Relaxed point defects in Pb2MgO5 (Cmcm)

Each is one defect in a periodic cell, named by the atoms that it adds and removes. Nearby atoms may have rearranged, and its site needn't be the most stable one. Unless it was free, the lattice is the bulk crystal's, which may come from another functional.

Fe in place of one Pb atom (FeMg10O50Pb19, charge +1, atomic moments summing to 2.9 μB), loosely relaxed in r2SCAN:
80
Lattice="0 0 -10.4585 0 10.8121 0 10.2932 5.4061 0" pbc="T T T"
Fe 0.001 1.596 -9.768
O 1.867 2.043 -9.719
Pb 6.242 6.823 -9.749
Pb 2.05 6.9 -9.735
O 8.428 7.442 -9.718
O 4.138 7.534 -9.69
Pb 4.048 12.232 -9.747
Pb 8.244 12.302 -9.733
O 6.157 12.939 -9.694
O 0.001 7.813 -9.636
O 2.047 4.824 -9.217
O 6.147 4.787 -9.224
O 4.142 10.196 -9.227
O 8.227 10.225 -9.219
O 0.003 10.773 -9.172
O 10.292 7.895 -8.038
O 4.038 2.544 -7.898
Mg 1.985 3.337 -7.877
Mg 6.141 3.339 -7.855
O 6.259 7.945 -7.899
Mg 4.153 8.748 -7.858
Mg 8.307 8.739 -7.878
O 2.061 7.996 -7.845
Mg -0.001 8.77 -7.792
O 8.231 13.397 -7.845
O 2 4.809 -6.479
O 6.13 4.791 -6.471
O 4.158 10.201 -6.475
O 8.297 10.212 -6.482
O 10.28 15.615 -6.468
O 2.021 2.154 -6.064
O 4.152 7.55 -6.054
O 8.271 7.558 -6.06
Pb 0 1.433 -6.001
Pb 6.207 6.836 -5.973
Pb 2.073 6.858 -5.957
Pb 4.085 12.245 -5.972
Pb 8.219 12.259 -5.956
O 6.141 12.953 -6.05
O 10.292 12.965 -6.008
O 0.001 3.215 -4.474
Pb 2.041 3.949 -4.514
Pb 6.157 3.92 -4.505
O 2.071 8.636 -4.452
Pb 0 9.34 -4.501
Pb 4.137 9.33 -4.508
Pb 8.253 9.352 -4.517
O 4.086 3.214 -4.439
O 6.206 8.621 -4.442
O 8.222 14.037 -4.447
O 0.007 0.567 -3.977
O 2.092 5.993 -3.988
O 6.235 5.971 -4.004
O 4.06 11.378 -4.004
O 8.202 11.395 -3.987
Mg 0.001 2.037 -2.616
O 1.992 2.86 -2.596
Mg 6.215 7.417 -2.62
Mg 2.039 7.463 -2.61
O 4.14 8.216 -2.601
O 0.002 8.31 -2.587
O 8.301 8.262 -2.598
Mg 4.076 12.825 -2.619
Mg 8.256 12.865 -2.608
O 6.153 13.619 -2.599
O 1.934 6.015 -1.219
O 6.212 5.961 -1.245
O 4.089 11.37 -1.246
O 8.374 11.417 -1.218
O 0 0.777 -1.024
O 4.054 3.209 -0.762
O 6.237 8.613 -0.768
O 2.043 8.713 -0.773
O 8.25 14.117 -0.771
Pb 6.144 3.911 -0.718
Pb 2.019 3.952 -0.705
Pb 4.15 9.32 -0.72
Pb 8.273 9.355 -0.705
Pb 0.001 9.492 -0.712
O 10.292 8.564 -0.564

Fe in place of one Pb atom (FeMg10O50Pb19, charge +3, atomic moments summing to 2.9 μB), loosely relaxed in r2SCAN:
80
Lattice="0 0 -10.4585 0 10.8121 0 10.2932 5.4061 0" pbc="T T T"
Fe 10.09 6.817 -10.002
Pb 6.195 6.832 -9.75
O 1.705 1.721 -9.704
Pb 2.042 6.894 -9.703
O 4.113 7.545 -9.698
Pb 4.195 12.212 -9.71
Pb 8.262 12.305 -9.712
O 6.201 12.968 -9.659
O 8.456 7.441 -9.572
O 10.291 13.159 -9.618
O 10.071 16.022 -9.312
O 2.111 4.777 -9.238
O 6.159 4.805 -9.226
O 4.326 10.186 -9.218
O 8.354 10.22 -9.23
O 0.845 2.214 -8.642
O 4.042 2.542 -7.899
O 6.19 7.965 -7.887
Mg 6.19 3.376 -7.837
O 2.069 8.016 -7.845
Mg 4.126 8.76 -7.837
Mg 8.007 8.881 -7.847
O 8.232 13.427 -7.83
Mg 10.264 14.238 -7.818
Mg 2.273 3.54 -7.733
O 6.02 4.824 -6.466
O 4.079 10.233 -6.463
O 8.184 10.273 -6.466
O 1.915 4.909 -6.421
O 0.009 10.257 -6.447
O 8.401 7.602 -6.24
O 1.991 2.24 -6.06
Pb 6.24 6.849 -5.975
O 0 7.619 -6.001
O 4.163 7.582 -6.019
O 6.131 12.993 -6.04
Pb 2.081 6.944 -5.913
Pb 4.092 12.258 -5.929
Pb 8.214 12.321 -5.938
Pb 0.039 1.421 -5.82
O 4.056 3.223 -4.454
Pb 6.134 3.945 -4.495
Pb 2.033 4.007 -4.467
O 6.242 8.61 -4.505
Pb 4.15 9.334 -4.501
Pb 8.256 9.394 -4.513
Pb 10.28 14.724 -4.482
O 10.286 8.636 -4.413
O 2.075 8.661 -4.407
O 8.196 14.06 -4.427
O 2.182 6.022 -3.951
O 6.388 5.987 -4.017
O 4.128 11.377 -3.97
O 8.269 11.418 -3.986
O 0.053 0.533 -3.89
O 2.006 2.86 -2.581
Mg 6.247 7.42 -2.62
Mg 2.053 7.468 -2.586
Mg 10.262 7.458 -2.599
O 4.194 8.23 -2.594
O 8.267 8.286 -2.607
Mg 4.057 12.819 -2.589
Mg 8.216 12.858 -2.605
O 6.091 13.633 -2.587
O 10.284 13.631 -2.61
O 1.865 6.022 -1.191
O 6.169 5.967 -1.246
O 10.041 6.048 -1.171
O 3.937 11.375 -1.189
O 8.27 11.422 -1.208
O 2.041 8.703 -0.775
O 8.224 14.071 -0.795
Pb 10.268 14.761 -0.754
O 4.024 3.174 -0.673
Pb 6.142 3.923 -0.721
Pb 2.003 3.972 -0.733
O 10.28 8.464 -0.67
O 6.267 8.602 -0.709
Pb 4.149 9.314 -0.716
Pb 8.285 9.376 -0.728

Ni in place of one Pb atom (Mg10NiO50Pb19, charge -2), loosely relaxed in r2SCAN:
80
Lattice="0 0 -10.4585 0 10.8121 0 10.2932 5.4061 0" pbc="T T T"
Ni 0.014 1.487 -9.678
O 1.881 2.056 -9.714
Pb 2.067 6.877 -9.728
Pb 6.297 6.86 -9.749
O 4.168 7.527 -9.654
O 8.395 7.511 -9.719
Pb 4.016 12.257 -9.741
Pb 8.237 12.292 -9.722
O 0.009 7.682 -9.638
O 6.14 12.939 -9.642
O 2 4.809 -9.201
O 6.145 4.815 -9.204
O 4.162 10.207 -9.21
O 8.302 10.224 -9.2
O 0.004 10.473 -9.146
O 0.005 2.404 -7.969
O 4.041 2.576 -7.854
Mg 1.96 3.3 -7.874
O 6.248 7.984 -7.856
Mg 4.153 8.745 -7.851
Mg 8.343 8.709 -7.88
Mg 6.157 3.346 -7.85
O 2.077 8.006 -7.837
Mg 0.014 8.855 -7.845
O 8.239 13.429 -7.833
O 1.991 4.783 -6.464
O 6.182 4.793 -6.463
O 4.117 10.195 -6.466
O 8.316 10.188 -6.465
O 0.022 10.194 -6.394
O 6.175 12.935 -6.054
Pb 0.006 1.43 -5.965
O 2.036 2.133 -6.02
Pb 2.056 6.848 -5.965
Pb 6.2 6.853 -5.973
O 4.132 7.528 -6.042
O 8.267 7.538 -6.031
O 0.012 7.564 -6.006
Pb 4.107 12.257 -5.973
Pb 8.252 12.258 -5.969
O 4.121 3.237 -4.467
Pb 2.056 3.931 -4.488
Pb 6.18 3.921 -4.494
O 6.182 8.647 -4.467
Pb 4.126 9.33 -4.498
Pb 8.252 9.341 -4.49
O 0.005 3.219 -4.437
O 2.069 8.639 -4.41
Pb 0.005 9.336 -4.441
O 8.238 14.045 -4.413
O 2.057 5.995 -3.986
O 6.189 5.985 -4.006
O 4.121 11.387 -4.004
O 8.248 11.403 -3.988
O 0.001 0.576 -3.921
Mg 0.004 2.068 -2.557
O 2.102 2.793 -2.635
Mg 6.202 7.428 -2.617
Mg 2.064 7.456 -2.584
O 4.144 8.203 -2.609
O 8.207 8.204 -2.638
Mg 4.106 12.83 -2.615
Mg 8.242 12.862 -2.583
O 6.159 13.612 -2.607
O 0.009 8.298 -2.529
O 2.12 5.998 -1.221
O 6.212 5.966 -1.247
O 4.108 11.363 -1.247
O 8.191 11.406 -1.218
O 0.013 0.831 -0.955
O 0.003 3.44 -1
O 4.086 3.23 -0.762
O 6.214 8.644 -0.783
O 2.072 8.691 -0.763
O 8.238 14.104 -0.762
Pb 2.019 3.923 -0.709
Pb 6.155 3.916 -0.701
Pb 4.149 9.317 -0.706
Pb 8.283 9.331 -0.705
Pb 0.008 9.532 -0.635

Ni in place of one Pb atom (Mg10NiO50Pb19), loosely relaxed in r2SCAN:
80
Lattice="0 0 -10.4585 0 10.8121 0 10.2932 5.4061 0" pbc="T T T"
Ni -0.001 1.602 -9.818
Pb 6.257 6.813 -9.754
Pb 4.033 12.218 -9.755
O 1.903 2.036 -9.732
Pb 2.046 6.894 -9.735
O 8.397 7.432 -9.729
O 4.148 7.517 -9.688
Pb 8.246 12.293 -9.733
O 6.146 12.921 -9.692
O 0 7.746 -9.619
O 2.091 4.827 -9.202
O 6.112 4.778 -9.227
O 4.172 10.185 -9.227
O 8.184 10.227 -9.201
O 0.004 10.623 -9.197
O 10.291 7.893 -8.029
O 4.047 2.538 -7.89
Mg 1.972 3.318 -7.886
Mg 6.134 3.331 -7.858
O 6.251 7.938 -7.889
Mg 4.161 8.739 -7.858
Mg 8.321 8.72 -7.885
O 8.21 13.417 -7.851
Mg 10.291 14.3 -7.867
O 2.082 8.015 -7.849
O 2.001 4.814 -6.482
O 6.134 4.787 -6.47
O 4.156 10.196 -6.471
O 8.292 10.218 -6.483
O 10.282 15.629 -6.439
O 2.035 2.163 -6.054
Pb 0 1.456 -6.031
Pb 6.205 6.837 -5.972
Pb 2.052 6.871 -5.97
O 4.146 7.544 -6.042
O -0.001 7.591 -6.027
O 8.256 7.566 -6.049
Pb 4.086 12.248 -5.975
Pb 8.239 12.274 -5.971
O 6.148 12.948 -6.038
O 0 3.236 -4.489
Pb 6.163 3.915 -4.502
Pb 2.04 3.96 -4.513
Pb 4.132 9.324 -4.504
Pb 0.001 9.368 -4.48
Pb 8.253 9.363 -4.515
O 4.089 3.224 -4.433
O 2.065 8.645 -4.441
O 6.204 8.63 -4.433
O 8.231 14.048 -4.437
O 0.006 0.603 -3.989
O 2.063 6.01 -3.994
O 6.234 5.971 -4.006
O 4.059 11.379 -4.009
O 8.235 11.412 -3.995
Mg 0 2.054 -2.614
O 1.986 2.87 -2.602
Mg 6.218 7.413 -2.618
Mg 2.022 7.465 -2.594
O 4.136 8.202 -2.609
O 8.306 8.273 -2.602
O 0.002 8.356 -2.552
Mg 4.073 12.822 -2.619
Mg 8.274 12.867 -2.594
O 6.157 13.604 -2.61
O 6.205 5.94 -1.255
O 4.1 11.351 -1.259
O 1.937 5.99 -1.22
O 8.368 11.394 -1.22
O 0.001 0.815 -1.055
O 4.064 3.2 -0.784
O 6.227 8.602 -0.789
O 2.054 8.689 -0.767
O 8.24 14.09 -0.764
Pb 2.023 3.929 -0.681
Pb 6.149 3.89 -0.717
Pb 4.147 9.303 -0.718
Pb 8.266 9.333 -0.679
Pb 0.001 9.545 -0.641
O 10.29 8.605 -0.517

Ni in place of one Pb atom (Mg10NiO50Pb19, charge +2), loosely relaxed in r2SCAN:
80
Lattice="0 0 -10.4585 0 10.8121 0 10.2932 5.4061 0" pbc="T T T"
Ni 10.132 6.857 -10.03
Pb 6.239 6.818 -9.768
Pb 2.046 6.908 -9.711
O 4.139 7.527 -9.694
Pb 4.184 12.19 -9.712
Pb 8.272 12.296 -9.734
O 6.192 12.94 -9.666
O 1.692 1.629 -9.64
O 8.403 7.486 -9.635
O 0.002 7.726 -9.61
O 10.072 15.946 -9.319
O 2.108 4.786 -9.231
O 6.129 4.793 -9.226
O 4.346 10.172 -9.217
O 8.275 10.236 -9.205
O 0.859 2.166 -8.57
O 4.047 2.532 -7.898
O 6.185 7.953 -7.87
Mg 8.009 8.859 -7.854
Mg 10.239 14.339 -7.882
Mg 6.187 3.362 -7.844
O 2.092 8.039 -7.848
Mg 4.145 8.744 -7.838
O 8.213 13.433 -7.84
Mg 2.273 3.536 -7.74
O 6.027 4.808 -6.462
O 4.084 10.23 -6.464
O 8.237 10.259 -6.465
O 1.963 4.914 -6.427
O 10.271 15.673 -6.428
O 8.398 7.595 -6.231
O 2.015 2.254 -6.043
Pb 6.236 6.84 -5.975
O 4.157 7.57 -6.002
Pb 8.23 12.318 -5.956
O 6.137 12.981 -6.036
O 10.288 13.049 -6.019
Pb 2.06 6.959 -5.929
Pb 4.098 12.258 -5.924
Pb 0.06 1.437 -5.844
Pb 6.139 3.94 -4.487
Pb 2.039 4.031 -4.463
O 6.247 8.617 -4.504
Pb 4.152 9.329 -4.503
Pb 8.263 9.404 -4.5
Pb 10.273 14.739 -4.465
O 0.004 3.244 -4.432
O 4.059 3.237 -4.443
O 2.065 8.682 -4.414
O 8.2 14.063 -4.415
O 6.403 5.988 -4.019
O 2.093 6.053 -3.958
O 4.13 11.378 -3.969
O 8.247 11.435 -3.997
O 0.09 0.557 -3.907
O 2.007 2.872 -2.584
Mg 6.249 7.418 -2.623
Mg 2.034 7.494 -2.577
Mg 10.266 7.461 -2.595
O 4.176 8.219 -2.615
O 8.284 8.287 -2.614
Mg 4.048 12.817 -2.586
Mg 8.241 12.849 -2.589
O 6.079 13.62 -2.59
O 10.285 13.687 -2.569
O 6.144 5.945 -1.264
O 1.906 6.025 -1.202
O 9.949 6.085 -1.196
O 3.923 11.361 -1.196
O 8.35 11.376 -1.22
O 6.245 8.602 -0.764
O 2.052 8.694 -0.762
O 8.2 14.031 -0.795
O 4.012 3.16 -0.668
Pb 6.14 3.906 -0.714
Pb 2.008 3.99 -0.73
Pb 4.147 9.295 -0.716
Pb 8.285 9.338 -0.69
Pb 10.246 14.844 -0.706
O 0.021 3.077 -0.631

Ni in place of one Pb atom (Mg10NiO50Pb19, charge +4), loosely relaxed in r2SCAN:
80
Lattice="0 0 -10.4585 0 10.8121 0 10.2932 5.4061 0" pbc="T T T"
Ni 10.081 6.835 -10.047
Pb 6.203 6.839 -9.762
Pb 2.044 6.912 -9.693
O 4.12 7.547 -9.693
O 8.402 7.494 -9.66
Pb 4.245 12.206 -9.724
Pb 8.282 12.299 -9.716
O 6.224 12.968 -9.673
O 0.002 7.741 -9.609
O 1.595 1.334 -9.51
O 2.05 4.762 -9.26
O 9.97 15.946 -9.326
O 6.119 4.807 -9.234
O 4.331 10.184 -9.217
O 8.309 10.231 -9.204
O 0.888 2.113 -8.612
O 4.042 2.531 -7.927
O 6.189 7.958 -7.88
Mg 6.205 3.377 -7.846
O 2.079 8.03 -7.84
Mg 4.136 8.755 -7.835
Mg 7.989 8.886 -7.832
O 8.224 13.427 -7.83
Mg 10.242 14.281 -7.837
Mg 2.317 3.568 -7.739
O 6.04 4.831 -6.472
O 4.121 10.242 -6.472
O 8.223 10.279 -6.456
O 1.985 4.943 -6.435
O 0.018 10.28 -6.446
O 8.402 7.617 -6.239
O 1.994 2.265 -6.081
Pb 6.243 6.858 -5.972
O 4.167 7.6 -5.995
O 6.126 13.006 -6.046
O 10.281 13.057 -6.002
Pb 2.07 6.978 -5.91
Pb 4.089 12.266 -5.939
Pb 8.212 12.33 -5.942
Pb 0.039 1.445 -5.819
O 4.054 3.222 -4.46
Pb 6.13 3.939 -4.496
Pb 2.038 4.029 -4.488
O 6.261 8.608 -4.49
Pb 4.163 9.337 -4.502
Pb 8.267 9.403 -4.496
Pb 10.279 14.739 -4.476
O 0.003 3.24 -4.42
O 2.077 8.678 -4.415
O 8.193 14.054 -4.42
O 2.112 6.041 -3.952
O 6.374 5.98 -4.018
O 4.103 11.378 -3.981
O 8.229 11.433 -3.987
O 0.062 0.547 -3.89
O 2.01 2.887 -2.595
Mg 6.251 7.424 -2.619
Mg 2.054 7.503 -2.591
Mg 10.277 7.466 -2.593
O 4.183 8.237 -2.605
O 8.298 8.298 -2.592
Mg 4.049 12.817 -2.594
Mg 8.23 12.85 -2.592
O 6.074 13.633 -2.585
O 10.29 13.668 -2.596
O 6.158 5.955 -1.257
O 1.934 6.063 -1.197
O 9.965 6.053 -1.201
O 3.947 11.368 -1.192
O 8.355 11.386 -1.204
Pb 2.028 4.029 -0.784
O 2.043 8.711 -0.759
O 8.212 14.032 -0.8
O 4.005 3.157 -0.657
Pb 6.146 3.916 -0.727
O 6.249 8.603 -0.737
Pb 4.144 9.299 -0.714
Pb 8.294 9.339 -0.687
Pb 10.256 14.783 -0.731
O 0.059 3.027 -0.624

Ni in place of one Pb atom (Mg10NiO50Pb19, charge -4, atomic moments summing to 2 μB), loosely relaxed in r2SCAN:
80
Lattice="0 0 -10.4585 0 10.8121 0 10.2932 5.4061 0" pbc="T T T"
Ni 0 1.522 -9.786
O 2.001 2.126 -9.686
Pb 2.056 6.884 -9.748
Pb 6.259 6.867 -9.742
O 4.154 7.524 -9.674
O 8.29 7.534 -9.688
Pb 4.032 12.276 -9.738
Pb 8.237 12.294 -9.749
O 6.137 12.931 -9.673
O -0.001 7.586 -9.631
O 2.071 4.835 -9.194
O 6.138 4.808 -9.219
O 4.16 10.213 -9.222
O 8.228 10.243 -9.195
O 0.004 10.395 -9.174
O 0.003 2.588 -7.874
Mg 1.97 3.326 -7.87
Mg 6.147 3.347 -7.855
O 2.088 8.025 -7.859
Mg 8.325 8.731 -7.874
Mg 4.145 8.753 -7.857
Mg 0.001 8.854 -7.906
O 8.205 13.432 -7.859
O 4.101 2.605 -7.838
O 6.192 8.011 -7.843
O 2.036 4.799 -6.461
O 6.172 4.796 -6.465
O 4.115 10.202 -6.467
O 8.251 10.205 -6.463
O 10.288 15.59 -6.444
Pb 0.002 1.449 -6.066
O 2.069 2.139 -6.018
Pb 2.046 6.867 -5.981
Pb 6.185 6.864 -5.978
O 4.121 7.534 -6.034
O 8.229 7.544 -6.023
O 0.002 7.555 -6.045
Pb 4.113 12.268 -5.974
Pb 8.25 12.273 -5.981
O 6.177 12.94 -6.033
Pb 2.045 3.935 -4.486
Pb 6.176 3.925 -4.488
Pb 4.116 9.332 -4.492
Pb 8.247 9.342 -4.489
Pb 10.292 14.781 -4.46
O 4.115 3.258 -4.421
O 2.055 8.666 -4.421
O 6.174 8.666 -4.424
O 10.292 8.674 -4.439
O 8.235 14.071 -4.425
O 0.004 0.633 -4.043
O 2.048 6.008 -3.998
O 6.183 5.994 -4.005
O 4.116 11.398 -4.002
O 8.254 11.413 -3.998
Mg -0.001 2.033 -2.599
O 2.053 2.789 -2.621
Mg 6.196 7.44 -2.617
Mg 2.022 7.453 -2.593
O 4.115 8.179 -2.616
O 8.24 8.199 -2.624
O -0.001 8.273 -2.572
Mg 4.097 12.843 -2.613
Mg 8.272 12.858 -2.594
O 6.179 13.584 -2.612
O 6.185 5.969 -1.255
O 4.102 11.372 -1.253
O 2.024 5.968 -1.24
O 10.277 6.115 -1.168
O 8.265 11.374 -1.239
O 0.001 3.27 -0.785
O 4.099 3.256 -0.83
O 2.069 8.667 -0.78
O 6.195 8.662 -0.834
O 8.224 14.073 -0.78
Pb 2.021 3.897 -0.685
Pb 6.159 3.913 -0.722
Pb 4.134 9.315 -0.724
Pb 8.274 9.302 -0.687
Pb 10.29 14.925 -0.636

Ni in place of one Pb atom (Mg10NiO50Pb19, charge -1, atomic moments summing to 1 μB), loosely relaxed in r2SCAN:
80
Lattice="0 0 -10.4585 0 10.8121 0 10.2932 5.4061 0" pbc="T T T"
Ni 0.004 1.47 -9.669
O 1.915 2.11 -9.722
Pb 2.071 6.878 -9.734
Pb 6.299 6.859 -9.748
O 4.17 7.537 -9.655
O 8.393 7.514 -9.719
Pb 4.005 12.265 -9.748
Pb 8.234 12.285 -9.731
O 6.137 12.945 -9.651
O 0.008 7.652 -9.64
O 2.003 4.824 -9.2
O 6.145 4.815 -9.205
O 4.155 10.22 -9.207
O 8.298 10.231 -9.199
O 0.007 10.444 -9.138
O 0.005 2.395 -7.964
Mg 1.967 3.307 -7.879
O 6.245 7.973 -7.852
Mg 4.15 8.75 -7.852
Mg 8.339 8.712 -7.881
Mg 0.006 8.842 -7.853
O 4.057 2.568 -7.85
Mg 6.157 3.344 -7.85
O 2.076 7.991 -7.838
O 8.233 13.399 -7.836
O 2 4.785 -6.463
O 6.188 4.794 -6.462
O 4.113 10.201 -6.464
O 8.308 10.191 -6.464
O 0.014 10.184 -6.395
Pb 0.005 1.423 -5.969
O 2.041 2.139 -6.019
Pb 2.055 6.845 -5.963
Pb 6.198 6.852 -5.97
O 4.129 7.534 -6.044
O 8.261 7.544 -6.023
O 0.006 7.561 -6.004
Pb 4.106 12.258 -5.969
Pb 8.249 12.25 -5.963
O 6.176 12.94 -6.045
O 4.127 3.234 -4.47
Pb 2.055 3.931 -4.491
Pb 6.18 3.923 -4.498
O 6.181 8.642 -4.47
Pb 4.126 9.332 -4.5
Pb 8.253 9.338 -4.492
O 0.007 3.215 -4.445
O 2.072 8.631 -4.417
Pb 0.007 9.338 -4.442
O 8.236 14.037 -4.419
O 2.061 5.992 -3.987
O 6.184 5.98 -4.004
O 4.126 11.387 -4.004
O 8.244 11.398 -3.986
O 0.004 0.577 -3.925
Mg 0.005 2.069 -2.558
O 2.105 2.804 -2.638
Mg 6.199 7.428 -2.615
Mg 2.064 7.455 -2.583
O 4.145 8.221 -2.607
O 8.201 8.211 -2.638
Mg 4.107 12.833 -2.615
Mg 8.244 12.861 -2.582
O 6.162 13.626 -2.606
O 0.007 8.313 -2.526
O 2.13 5.996 -1.222
O 6.212 5.963 -1.246
O 4.108 11.369 -1.246
O 8.182 11.403 -1.22
O 0.009 0.827 -0.953
O 0.005 3.457 -1.028
O 4.087 3.237 -0.773
O 6.218 8.641 -0.776
O 2.072 8.685 -0.76
O 8.232 14.092 -0.757
Pb 2.012 3.923 -0.702
Pb 6.156 3.919 -0.697
Pb 4.151 9.325 -0.699
Pb 8.292 9.33 -0.701
Pb 0.007 9.527 -0.609

Ni in place of one Pb atom (Mg10NiO50Pb19, charge +1, atomic moments summing to 0.8 μB), loosely relaxed in r2SCAN:
80
Lattice="0 0 -10.4585 0 10.8121 0 10.2932 5.4061 0" pbc="T T T"
Ni 0.005 1.683 -9.802
Pb 6.243 6.827 -9.751
O 1.908 2.068 -9.728
Pb 2.049 6.916 -9.738
O 4.134 7.539 -9.692
O 8.396 7.457 -9.72
Pb 4.05 12.235 -9.749
Pb 8.242 12.316 -9.735
O 6.16 12.944 -9.695
O -0.001 7.841 -9.637
O 2.078 4.846 -9.215
O 6.183 4.786 -9.228
O 4.111 10.192 -9.23
O 8.195 10.244 -9.217
O 0.095 10.84 -9.081
O -0.001 2.552 -8.038
O 4.048 2.546 -7.897
Mg 1.99 3.338 -7.891
Mg 6.144 3.337 -7.856
O 6.249 7.947 -7.898
Mg 4.149 8.743 -7.858
Mg 8.303 8.74 -7.892
O 2.058 7.981 -7.831
Mg 0.015 8.701 -7.757
O 8.235 13.381 -7.834
O 2.007 4.797 -6.471
O 6.123 4.787 -6.47
O 4.161 10.194 -6.473
O 8.29 10.201 -6.474
O 10.227 15.598 -6.488
O 2.026 2.143 -6.076
O 4.154 7.544 -6.053
O 8.266 7.552 -6.07
O 6.14 12.948 -6.052
Pb 0.001 1.433 -6.04
Pb 6.206 6.833 -5.975
O 0.001 7.526 -5.996
Pb 4.086 12.242 -5.977
Pb 2.083 6.842 -5.942
Pb 8.21 12.246 -5.945
O 0.002 3.192 -4.481
Pb 2.037 3.93 -4.507
Pb 6.154 3.911 -4.506
O 2.067 8.629 -4.458
Pb 4.136 9.319 -4.507
Pb 8.258 9.333 -4.507
Pb 10.284 14.734 -4.517
O 4.083 3.204 -4.433
O 6.207 8.612 -4.434
O 8.216 14.024 -4.445
O 0.016 0.554 -3.996
O 2.099 5.974 -3.978
O 6.244 5.963 -4.006
O 4.055 11.37 -4.008
O 8.197 11.375 -3.981
Mg 0.004 2.009 -2.61
O 1.982 2.851 -2.588
Mg 6.208 7.411 -2.621
Mg 2.035 7.451 -2.613
O 4.128 8.206 -2.604
O 8.314 8.25 -2.589
Mg 4.083 12.817 -2.62
Mg 8.251 12.847 -2.611
O 6.157 13.611 -2.602
O 10.291 13.694 -2.606
O 1.92 6.01 -1.212
O 6.17 5.958 -1.246
O 4.128 11.365 -1.246
O 8.385 11.409 -1.209
O 0.001 0.753 -1.009
O 4.069 3.208 -0.775
O 6.221 8.609 -0.781
O 2.033 8.723 -0.783
O 8.25 14.12 -0.788
Pb 2.036 3.939 -0.693
Pb 6.146 3.908 -0.724
Pb 4.143 9.314 -0.726
Pb 8.259 9.335 -0.694
Pb 10.283 14.877 -0.745
O 0 3.183 -0.539

Ni in place of one Pb atom (Mg10NiO50Pb19, charge +3, atomic moments summing to 0.8 μB), loosely relaxed in r2SCAN:
80
Lattice="0 0 -10.4585 0 10.8121 0 10.2932 5.4061 0" pbc="T T T"
Ni 10.067 6.865 -10.049
Pb 6.21 6.842 -9.77
Pb 2.044 6.922 -9.695
O 4.117 7.546 -9.692
O 8.38 7.515 -9.661
Pb 4.243 12.204 -9.724
Pb 8.289 12.309 -9.724
O 6.223 12.968 -9.671
O 0.009 7.77 -9.618
O 1.586 1.31 -9.468
O 2.056 4.77 -9.258
O 10.048 15.995 -9.282
O 6.168 4.808 -9.238
O 4.328 10.184 -9.226
O 8.309 10.244 -9.207
O 0.882 2.118 -8.591
O 4.041 2.536 -7.926
O 6.185 7.967 -7.88
Mg 6.21 3.383 -7.845
O 2.077 8.035 -7.838
Mg 4.141 8.761 -7.837
Mg 7.995 8.884 -7.842
O 8.234 13.432 -7.83
Mg 10.256 14.253 -7.814
Mg 2.311 3.561 -7.742
O 6.036 4.825 -6.469
O 4.114 10.24 -6.467
O 8.225 10.267 -6.454
O 1.972 4.933 -6.44
O 0.012 10.269 -6.438
O 8.405 7.599 -6.249
O 1.998 2.259 -6.07
Pb 6.242 6.855 -5.979
O 4.164 7.589 -6.007
O 6.128 12.996 -6.049
O 10.287 13.032 -6.003
Pb 2.078 6.966 -5.908
Pb 4.093 12.264 -5.934
Pb 8.211 12.318 -5.942
Pb 0.04 1.434 -5.814
O 4.057 3.232 -4.46
Pb 6.138 3.944 -4.497
Pb 2.038 4.019 -4.488
O 6.252 8.614 -4.493
Pb 4.157 9.339 -4.503
Pb 8.262 9.403 -4.493
Pb 10.276 14.729 -4.482
O 0.003 3.233 -4.419
O 2.073 8.674 -4.418
O 8.195 14.06 -4.421
O 2.119 6.029 -3.95
O 6.381 5.99 -4.024
O 4.099 11.383 -3.976
O 8.226 11.429 -3.985
O 0.075 0.538 -3.885
O 2.012 2.882 -2.589
Mg 6.244 7.424 -2.625
Mg 10.268 7.448 -2.581
Mg 2.053 7.498 -2.596
O 4.171 8.229 -2.612
O 8.293 8.29 -2.597
Mg 4.055 12.822 -2.594
Mg 8.232 12.843 -2.592
O 6.075 13.633 -2.583
O 10.29 13.645 -2.607
O 6.125 5.964 -1.263
O 9.921 6.039 -1.189
O 1.914 6.066 -1.195
O 3.949 11.375 -1.196
O 8.363 11.385 -1.206
Pb 2.027 4.029 -0.78
O 6.236 8.616 -0.754
O 2.036 8.723 -0.768
O 8.222 14.046 -0.805
Pb 10.257 14.796 -0.758
O 4.006 3.168 -0.651
Pb 6.155 3.928 -0.728
Pb 4.141 9.306 -0.726
Pb 8.285 9.338 -0.69
O 0.056 3.028 -0.628
